Relaxed structures: C2/c Al2Ge2O7(110) on R3m CsGeI3(11-20)

2 cells of Al2Ge2O7(110) on 2 of CsGeI3(11-20), with [1-12] along [2-201]; the film is strained by +4.2% and −1.8% in the plane and −0.9% along its normal. The learned potential PET-MAD placed the film on the substrate, for up to three pairs of terminations. DFT then relaxed up to 6 Å on each side of the interface, with the rest of the substrate held and the rest of the film rigid, and the same atoms of each slab alone.

The interface (32 Al, 12 Cs, 44 Ge, 36 I and 112 O atoms), relaxed in r2SCAN+rVV10:
236
Lattice="-5.7222 8.5009 0 -6.1884 -8.5009 0 0 0 60.48" pbc="T T F"
I -8.738 2.799 7.453
I -2.783 2.799 7.453
Ge -8.727 0.594 9.044
Ge -2.771 0.594 9.044
I -6.011 0.033 9.129
I -0.056 0.033 9.129
Cs -6.025 -4.284 9.608
Cs -5.792 4.217 9.608
I -8.998 -2.192 11.359
I -3.043 -2.192 11.359
I -8.875 1.965 11.424
I -2.919 1.965 11.424
I -6.125 -4.286 13.465
Ge -8.867 -4 13.465
Ge -2.912 -4 13.465
Cs -5.957 -0.002 13.465
Cs -0.002 -0.002 13.465
I -5.892 4.215 13.465
I -9.018 -2.18 15.531
I -3.062 -2.18 15.531
I -8.901 2.07 15.569
I -2.946 2.07 15.569
Cs -6.073 -4.253 17.635
I -6.008 -0.036 17.635
I -0.053 -0.035 17.635
Ge -8.751 0.25 17.635
Ge -2.795 0.25 17.635
Cs -5.84 4.248 17.635
I -9.018 -2.18 19.739
I -3.062 -2.18 19.739
I -8.901 2.07 19.701
I -2.946 2.07 19.701
I -6.125 -4.286 21.804
Ge -8.867 -4 21.804
Ge -2.912 -4 21.804
Cs -5.957 -0.002 21.804
Cs -0.002 -0.002 21.804
I -5.892 4.215 21.804
I -9.018 -2.18 23.87
I -3.062 -2.18 23.87
I -8.901 2.07 23.908
I -2.946 2.07 23.908
Cs -6.073 -4.253 25.974
I -6.008 -0.036 25.974
I -0.053 -0.035 25.974
Ge -8.751 0.25 25.974
Ge -2.795 0.25 25.974
Cs -5.84 4.248 25.974
I -3.217 -2.567 27.635
I -8.88 -2.472 27.905
I -2.881 2.032 28.057
I -8.82 2.003 28.289
Ge -2.983 -3.822 29.984
Cs -11.819 0.121 30.1
I -5.972 4.854 30.068
Ge -9.017 -3.52 30.414
I -6.227 -4.608 30.616
I -3.59 -0.981 30.912
I -8.621 -1.273 31.629
Cs -6.245 1.631 31.98
O -3.851 -5.191 32.945
O -0.776 -0.899 32.898
Ge -5.525 -4.742 33.189
Ge -2.469 -0.571 33.221
O -5.864 -3.176 33.749
O -2.855 1.033 33.667
O -6.368 -6.139 33.823
O -3.141 -1.96 34.027
O -6.99 3.86 34.218
O -10.15 -0.262 34.315
Al -5.512 7.522 34.347
Al -8.604 3.308 34.401
O -8.562 -3.005 34.516
O -5.448 1.225 34.531
Al -6.978 -2.434 34.975
Al -3.846 1.8 34.991
O -7.392 -0.591 35.106
O -4.302 3.625 35.111
Ge -6.886 -6.627 35.455
O -3.835 -4.176 35.526
Ge -8.955 0.108 35.502
O -0.796 0.063 35.451
O -8.88 1.919 35.517
Ge -5.864 4.338 35.457
O -5.841 6.148 35.467
Ge -3.797 -2.371 35.607
Al -8.929 -4.07 35.827
O -5.377 -1.656 35.819
O -2.267 2.586 35.752
Al -5.826 0.171 35.866
O -7.136 -3.615 36.414
O -4.025 0.629 36.418
O -5.686 -6.299 36.613
Al -4.21 -5.439 36.814
O -2.602 -2.043 36.771
Al -1.119 -1.167 36.799
O -9.368 -0.398 37.119
O -6.346 3.854 37.064
O -6.672 0.921 37.241
O -3.604 5.167 37.217
O -4.811 -4.036 37.934
Ge -10.057 -1.8 37.921
O -1.7 0.242 37.926
Ge -6.972 2.456 37.924
Ge -6.535 -3.572 38.053
Ge -3.425 0.677 38.063
O -8.695 2.882 38.109
O -5.589 7.152 38.08
O -6.812 -2.031 38.745
O -3.718 2.219 38.745
O -7.252 -4.957 38.83
O -4.158 -0.706 38.83
Al -3.588 -4.177 39.252
Al -0.494 0.074 39.252
O -10.892 0.91 39.359
O -7.797 5.16 39.359
O -9.411 -1.785 39.58
O -6.317 2.465 39.58
Al -7.68 -1.19 40.021
Al -4.586 3.061 40.021
O -8.186 0.589 40.196
O -5.092 4.839 40.196
Ge -7.65 -5.471 40.45
O -4.608 -3.009 40.404
Ge -4.556 -1.22 40.45
O -1.514 1.242 40.404
O -3.981 -5.36 40.595
O -0.887 -1.109 40.595
Ge -9.757 1.353 40.551
Ge -6.663 5.603 40.551
O -6.126 -0.455 40.805
O -3.032 3.796 40.805
Al -9.725 -2.928 40.979
Al -6.631 1.323 40.979
O -7.995 -2.332 41.419
O -4.901 1.918 41.419
O -6.512 -5.029 41.639
O -3.418 -0.779 41.639
Al -5 -4.192 41.746
Al -1.906 0.059 41.746
O -10.154 0.837 42.17
O -7.06 5.088 42.17
O -7.499 2.162 42.257
O -4.405 6.412 42.257
O -5.636 -2.788 42.902
Ge -10.897 -0.543 42.934
O -2.542 1.462 42.902
Ge -7.803 3.708 42.934
O -3.789 -4.332 43.093
Ge -7.345 -2.328 43.063
O -0.695 -0.081 43.093
Ge -4.251 1.922 43.063
O -7.648 -0.783 43.742
O -4.554 3.468 43.742
O -8.088 -3.708 43.827
O -4.994 0.542 43.827
Al -4.424 -2.928 44.249
Al -1.33 1.323 44.249
O -6.005 -6.342 44.356
O -2.911 -2.092 44.356
O -10.246 -0.537 44.577
O -7.152 3.714 44.577
Al -8.516 0.059 45.018
Al -5.422 4.31 45.018
O -9.022 1.838 45.192
O -5.928 6.088 45.192
Ge -8.486 -4.222 45.446
O -5.443 -1.76 45.401
Ge -5.392 0.029 45.446
O -2.349 2.49 45.401
Ge -4.87 -5.899 45.547
Ge -1.776 -1.649 45.547
O -4.816 -4.111 45.591
O -1.722 0.14 45.591
O -6.962 0.794 45.801
O -3.867 5.044 45.801
Al -10.561 -1.679 45.975
Al -7.467 2.572 45.975
O -8.831 -1.083 46.416
O -5.737 3.167 46.416
O -7.348 -3.781 46.635
O -4.254 0.47 46.635
Al -5.836 -2.943 46.742
Al -2.741 1.307 46.742
O -5.268 -6.415 47.166
O -2.173 -2.164 47.166
O -8.335 3.41 47.254
O -5.241 7.661 47.254
O -6.457 -1.523 47.904
O -3.362 2.728 47.904
Ge -5.979 -7.802 47.952
Ge -2.885 -3.551 47.952
O -4.611 -3.063 48.081
Ge -8.182 -1.077 48.065
O -1.517 1.188 48.081
Ge -5.088 3.173 48.065
O -8.473 0.483 48.687
O -5.379 4.733 48.687
O -8.849 -2.481 48.877
O -5.755 1.769 48.877
Al -5.19 -1.637 49.179
Al -2.096 2.613 49.179
O -6.833 -4.937 49.307
O -3.739 -0.686 49.307
O -11.134 0.767 49.61
O -8.04 5.018 49.61
O -4.005 -5.491 50.146
O -0.911 -1.24 50.146
Al -9.296 1.144 50.122
Al -6.202 5.394 50.122
Ge -5.566 -4.783 50.438
O -6.274 -0.568 50.445
Ge -2.472 -0.533 50.438
O -3.18 3.683 50.445
Ge -9.291 -2.991 50.483
Ge -6.197 1.26 50.483
O -5.354 -2.915 50.634
O -2.26 1.336 50.634
O -7.763 1.906 50.879
O -4.668 6.157 50.879
Al -11.214 -0.523 51.014
Al -8.12 3.727 51.014
O -9.58 -0.05 51.339
O -6.486 4.201 51.339
O -8.088 -2.701 51.674
Al -6.645 -1.828 51.662
O -4.994 1.549 51.674
Al -3.551 2.422 51.662
O -6.149 -5.389 51.985
O -3.055 -1.138 51.985
Ge -7.197 -6.75 52.254
O -3.426 -4.04 52.324
Ge -4.103 -2.5 52.254
O -0.332 0.211 52.324
O -5.543 -1.937 53.013
O -2.449 2.313 53.013

The strained slab of C2/c Al2Ge2O7(110) alone (32 Al, 32 Ge and 112 O atoms), relaxed in r2SCAN+rVV10:
176
Lattice="-5.7222 8.5009 0 -6.1884 -8.5009 0 0 0 33.6" pbc="T T F"
O -3.902 -5.199 6.788
O -0.808 -0.948 6.788
Ge -5.346 -4.636 7.536
O -6.028 -3.099 7.478
Ge -2.251 -0.385 7.536
O -2.933 1.151 7.478
O -6.386 -5.998 7.832
O -3.292 -1.747 7.832
O -10.179 -0.159 8.137
Al -8.522 3.206 8.137
O -7.085 4.092 8.137
Al -5.427 7.456 8.137
O -8.689 -2.8 8.486
O -5.595 1.451 8.486
Al -7.042 -2.348 8.786
Al -3.948 1.903 8.786
O -7.387 -0.525 8.915
O -4.294 3.725 8.915
O -4.076 -4.212 9.176
O -0.982 0.038 9.176
Ge -8.957 0.108 9.311
Ge -5.864 4.359 9.311
Ge -6.965 -6.603 9.383
Ge -3.871 -2.352 9.383
O -8.88 1.94 9.358
O -5.786 6.19 9.358
Al -8.953 -4.017 9.682
O -5.432 -1.636 9.662
Al -5.859 0.234 9.681
O -2.337 2.614 9.662
O -7.11 -3.654 10.184
O -4.015 0.597 10.184
O -5.693 -6.441 10.505
O -2.599 -2.191 10.504
Al -4.239 -5.496 10.62
Al -1.145 -1.246 10.62
O -9.385 -0.407 10.922
O -6.291 3.843 10.922
O -6.677 0.88 11.126
O -3.583 5.13 11.126
O -4.818 -4.062 11.714
Ge -10.067 -1.806 11.732
O -1.724 0.188 11.714
Ge -6.972 2.445 11.732
Ge -6.546 -3.578 11.843
Ge -3.452 0.672 11.843
O -8.696 2.894 11.892
O -5.602 7.145 11.892
O -6.818 -2.04 12.545
O -3.724 2.21 12.545
O -7.258 -4.966 12.63
O -4.164 -0.715 12.63
Al -3.594 -4.186 13.052
Al -0.5 0.065 13.052
O -10.897 0.901 13.159
O -7.803 5.151 13.159
O -9.416 -1.794 13.38
O -6.322 2.456 13.38
Al -7.686 -1.198 13.821
Al -4.592 3.052 13.821
O -8.192 0.58 13.996
O -5.098 4.83 13.996
Ge -7.656 -5.48 14.249
O -4.613 -3.018 14.204
Ge -4.562 -1.229 14.249
O -1.519 1.233 14.204
O -3.986 -5.369 14.395
O -0.892 -1.118 14.395
Ge -9.763 1.344 14.351
Ge -6.669 5.594 14.351
O -6.132 -0.464 14.604
O -3.038 3.787 14.604
Al -9.731 -2.936 14.778
Al -6.637 1.314 14.778
O -8.001 -2.341 15.219
O -4.907 1.909 15.219
O -6.518 -5.038 15.438
O -3.424 -0.788 15.438
Al -5.006 -4.201 15.546
Al -1.912 0.05 15.546
O -10.16 0.828 15.97
O -7.066 5.079 15.97
O -7.505 2.153 16.057
O -4.411 6.403 16.057
O -5.641 -2.797 16.702
Ge -10.902 -0.552 16.734
O -2.547 1.453 16.702
Ge -7.808 3.699 16.734
O -3.794 -4.341 16.892
Ge -7.35 -2.337 16.863
O -0.7 -0.09 16.892
Ge -4.256 1.913 16.863
O -7.654 -0.791 17.541
O -4.559 3.459 17.541
O -8.094 -3.717 17.627
O -4.999 0.533 17.627
Al -4.43 -2.937 18.049
Al -1.335 1.314 18.049
O -6.011 -6.351 18.155
O -2.916 -2.101 18.155
O -10.252 -0.545 18.376
O -7.158 3.705 18.376
Al -8.522 0.05 18.818
Al -5.428 4.301 18.818
O -9.027 1.829 18.992
O -5.933 6.079 18.992
Ge -8.492 -4.231 19.246
O -5.449 -1.769 19.2
Ge -5.397 0.02 19.246
O -2.355 2.482 19.2
Ge -4.876 -5.908 19.347
Ge -1.782 -1.658 19.347
O -4.822 -4.12 19.391
O -1.728 0.131 19.391
O -6.967 0.785 19.601
O -3.873 5.035 19.601
Al -10.567 -1.688 19.775
Al -7.472 2.563 19.775
O -8.836 -1.092 20.216
O -5.742 3.158 20.216
O -7.354 -3.789 20.435
O -4.259 0.461 20.435
Al -5.841 -2.952 20.542
Al -2.747 1.299 20.542
O -5.273 -6.423 20.966
O -2.179 -2.173 20.966
O -8.341 3.401 21.053
O -5.246 7.652 21.053
O -6.462 -1.532 21.704
O -3.368 2.719 21.704
Ge -5.984 -7.811 21.752
Ge -2.89 -3.56 21.752
O -4.617 -3.072 21.881
Ge -8.188 -1.086 21.864
O -1.523 1.179 21.881
Ge -5.094 3.164 21.864
O -8.479 0.474 22.487
O -5.385 4.724 22.487
O -8.855 -2.49 22.676
O -5.761 1.76 22.676
Al -5.196 -1.646 22.978
Al -2.102 2.604 22.978
O -6.839 -4.946 23.107
O -3.745 -0.695 23.107
O -11.14 0.758 23.409
O -8.046 5.009 23.409
O -4.011 -5.5 23.945
O -0.916 -1.249 23.945
Al -9.302 1.135 23.922
Al -6.208 5.385 23.922
Ge -5.572 -4.792 24.237
O -6.28 -0.577 24.244
Ge -2.477 -0.542 24.237
O -3.186 3.674 24.244
Ge -9.296 -3 24.283
Ge -6.202 1.251 24.283
O -5.36 -2.923 24.434
O -2.266 1.327 24.434
O -7.768 1.898 24.679
O -4.674 6.148 24.679
Al -11.22 -0.532 24.814
Al -8.126 3.719 24.814
O -9.586 -0.059 25.139
O -6.492 4.192 25.139
O -8.094 -2.71 25.474
Al -6.651 -1.837 25.462
O -4.999 1.54 25.474
Al -3.556 2.413 25.462
O -6.155 -5.398 25.785
O -3.061 -1.147 25.785
Ge -7.203 -6.759 26.054
O -3.432 -4.048 26.124
Ge -4.109 -2.509 26.054
O -0.338 0.202 26.124
O -5.549 -1.946 26.813
O -2.455 2.304 26.813
